Relaxed structures: Cu(001) on W2C(111) (ζ-Fe2N structure)

The metal film is strained to fit the substrate, and the learned potential PET-MAD placed it. DFT then relaxed the substrate's upper half and the film's two nearest planes, with the rest of the film rigid.

The substrate's slab alone (12 C and 24 W atoms), relaxed in r2SCAN+rVV10:
36
Lattice="7.0126 0 0 -3.1639 6.9967 0 0 0 26.326" pbc="T T F"
C 0.563 4.571 5.5
C 2.204 1.266 5.622
W 0.336 6.705 5.623
W 2.642 4.711 5.773
W -1.429 4.457 6.158
C 5.733 2.38 6.342
C 4.114 6.001 6.308
W 0.819 2.601 6.373
W 3.662 2.369 6.717
W 5.795 0.372 6.924
W 1.677 0.063 7.44
W 0.806 5.139 7.73
W 3.631 4.931 8.267
W -1.153 3.022 8.517
C 3.779 2.855 8.732
C 2.195 6.405 8.719
W 1.697 2.727 8.983
W 3.946 0.824 9.302
C 1.859 0.703 9.532
C 0.277 4.201 9.532
W -0.23 0.566 9.736
W -1.18 5.63 10.059
W 1.764 5.296 10.5
W 3.97 3.547 10.735
W -0.263 3.202 11.274
W 2.014 1.276 11.577
C -0.085 1.091 11.738
W 4.802 0.985 11.976
W 3.929 6.009 12.229
W -0.288 5.758 12.557
C 1.822 6.027 12.636
C 3.405 2.401 12.687
W 1.973 3.947 12.847
W 4.881 3.691 13.255
C -0.036 3.896 13.539
W 0.08 1.892 13.556

The strained film alone (32 Cu atoms), relaxed in r2SCAN+rVV10:
32
Lattice="7.0126 0 0 -3.1639 6.9967 0 0 0 26.326" pbc="T T F"
Cu 1.558 0.867 15.675
Cu 5.064 0.867 15.675
Cu -0.11 2.617 15.675
Cu 3.397 2.617 15.675
Cu -1.777 4.366 15.675
Cu 1.729 4.366 15.675
Cu 0.061 6.115 15.675
Cu 3.568 6.115 15.675
Cu -0.195 0.869 17.453
Cu 3.311 0.869 17.453
Cu 1.643 2.618 17.453
Cu 5.15 2.618 17.453
Cu -0.024 4.367 17.453
Cu 3.482 4.367 17.453
Cu -1.691 6.116 17.453
Cu 1.815 6.116 17.453
Cu 1.558 0.87 19.298
Cu 5.065 0.87 19.298
Cu -0.109 2.619 19.298
Cu 3.397 2.619 19.298
Cu -1.777 4.368 19.298
Cu 1.73 4.368 19.298
Cu 0.062 6.117 19.298
Cu 3.568 6.117 19.298
Cu -0.195 0.87 21.079
Cu 3.312 0.87 21.079
Cu 1.644 2.619 21.079
Cu 5.15 2.619 21.079
Cu -0.023 4.368 21.079
Cu 3.483 4.368 21.079
Cu -1.691 6.117 21.079
Cu 1.815 6.117 21.079
